Relaxed surfaces of ErNbRu2 (Fm-3m)

Miller indices refer to the conventional cell with roughly a = 6.5 Å. A slab's termination, or an adsorbate's site, needn't be the most stable one. Unless it was free, the lattice is the bulk crystal's, which may come from another functional.

A (110) slab (7 Er, 7 Nb and 14 Ru atoms), relaxed in r2SCAN:
28
Lattice="4.581 0 0 0 6.4785 0 0 0 29.023" pbc="T T F"
Er 0 0 7.238
Ru 2.291 1.695 7.806
Nb 0 3.239 7.84
Ru 2.291 4.783 7.806
Nb 2.291 0 9.711
Ru 0 1.586 9.872
Ru 0 4.892 9.872
Er 2.291 3.239 10.025
Er 0 0 12.156
Ru 2.291 1.615 12.256
Nb 0 3.239 12.269
Ru 2.291 4.863 12.256
Nb 2.291 0 14.512
Ru 0 1.6 14.512
Er 2.291 3.239 14.512
Ru 0 4.878 14.512
Ru 2.291 1.615 16.767
Nb 0 3.239 16.754
Ru 2.291 4.863 16.767
Er 0 0 16.868
Er 2.291 3.239 18.998
Ru 0 1.586 19.151
Ru 0 4.892 19.151
Nb 2.291 0 19.312
Ru 2.291 1.695 21.218
Nb 0 3.239 21.183
Ru 2.291 4.783 21.218
Er 0 0 21.785

A (331) slab (14 Er, 14 Nb and 28 Ru atoms), relaxed in r2SCAN:
56
Lattice="4.581 0 0 0 19.9682 0 0 0 25.6839" pbc="T T F"
Er 0 0.027 7.603
Ru 0 8.343 8.303
Ru 2.291 18.432 8.302
Nb 2.291 6.965 8.648
Nb 0 16.866 8.596
Er 2.291 3.584 8.689
Er 0 13.544 8.699
Ru 0 5.363 8.898
Ru 2.291 15.339 8.868
Ru 0 1.981 9.549
Ru 2.291 11.955 9.608
Nb 2.291 0.528 9.878
Nb 0 10.46 9.927
Ru 2.291 8.995 10.273
Ru 0 18.942 10.28
Er 0 7.349 10.728
Er 2.291 17.333 10.706
Ru 2.291 5.739 10.898
Ru 0 15.701 10.908
Nb 0 4.141 11.086
Nb 2.291 14.109 11.079
Ru 2.291 2.695 11.568
Ru 0 12.646 11.565
Er 0 1.125 12.195
Er 2.291 11.116 12.192
Ru 0 9.496 12.451
Ru 2.291 19.472 12.46
Nb 2.291 7.882 12.842
Nb 0 17.866 12.842
Ru 0 6.268 13.233
Ru 2.291 16.26 13.223
Er 2.291 4.648 13.492
Er 0 14.639 13.489
Ru 0 3.118 14.119
Ru 2.291 13.069 14.116
Nb 2.291 1.656 14.605
Nb 0 11.623 14.598
Ru 0 0.063 14.776
Ru 2.291 10.025 14.786
Er 0 8.415 14.956
Er 2.291 18.399 14.978
Ru 2.291 6.769 15.411
Ru 0 16.79 15.404
Nb 0 5.304 15.757
Nb 2.291 15.236 15.806
Ru 2.291 3.809 16.075
Ru 0 13.783 16.135
Ru 2.291 0.425 16.816
Ru 0 10.402 16.786
Er 0 2.22 16.985
Nb 2.291 8.8 17.036
Er 2.291 12.18 16.995
Nb 0 18.866 17.088
Ru 0 7.421 17.381
Ru 2.291 17.301 17.381
Er 0 15.737 18.08

A (111) slab (4 Er, 4 Nb and 8 Ru atoms), relaxed in r2SCAN with the first 6 atoms held:
16
Lattice="4.581 0 0 -2.2905 3.9673 0 0 0 29.3064" pbc="T T F"
Nb 2.291 1.322 12.315
Ru 0 0 13.251
Er 0 2.645 14.186
Ru 2.291 1.322 15.121
Nb 0 0 16.056
Ru 0 2.645 16.991
Ru 0 0 7.874
Nb 0 2.645 8.623
Ru 2.291 1.322 9.424
Er 0 0 10.453
Ru 0 2.645 11.363
Er 2.291 1.322 17.932
Ru 0 0 18.901
Nb 0 2.645 19.839
Ru 2.291 1.322 20.594
Er 0 0 21.75

A (311) slab (14 Er, 14 Nb and 28 Ru atoms), relaxed in r2SCAN:
56
Lattice="7.9345 0 0 2.6448 8.772 0 0 0 28.9534" pbc="T T F"
Er 7.925 0.13 7.563
Ru 5.212 0.803 8.429
Ru 8.79 4.653 8.39
Nb 2.804 1.59 8.838
Nb 3.563 5.913 8.87
Ru 9.366 6.993 9.132
Ru 8.194 2.273 9.204
Er 5.554 3.339 9.166
Er 6.57 7.33 9.193
Ru 3.997 8.341 10.023
Ru 2.779 3.843 10.091
Nb 6.567 0.479 10.511
Nb 7.98 4.798 10.59
Ru 3.991 1.189 11.039
Ru 5.231 5.56 10.995
Er 1.32 1.974 11.626
Er 2.595 6.408 11.633
Ru 6.563 2.802 12.003
Ru 7.854 7.209 11.983
Nb 5.319 7.939 12.422
Nb 4.03 3.576 12.46
Ru 7.925 0.017 13.044
Ru 9.236 4.385 13.042
Er 5.276 0.791 13.511
Er 6.596 5.193 13.494
Ru 2.655 1.59 14.001
Ru 3.973 5.983 14.012
Nb 7.935 2.392 14.477
Nb 9.257 6.778 14.477
Ru 6.606 7.574 14.941
Ru 5.28 3.195 14.953
Er 2.658 3.993 15.442
Er 3.983 8.364 15.459
Ru 6.633 0.399 15.912
Ru 7.944 4.767 15.909
Nb 3.905 1.209 16.493
Nb 5.26 5.618 16.532
Ru 1.371 1.983 16.95
Ru 2.725 6.347 16.971
Er 6.614 2.811 17.328
Er 7.985 7.149 17.32
Ru 3.943 3.596 17.915
Ru 5.348 7.997 17.958
Nb 1.367 4.306 18.442
Nb 10.534 8.758 18.363
Ru 5.156 0.942 18.862
Ru 6.582 5.216 18.93
Ru 7.675 2.512 19.749
Er 2.38 1.445 19.788
Er 4.009 6.227 19.76
Ru 9.148 6.564 19.822
Nb 5.131 3.195 20.115
Nb 7.016 7.644 20.083
Ru 2.722 3.982 20.524
Ru 7.079 0.132 20.564
Er 7.944 4.655 21.391
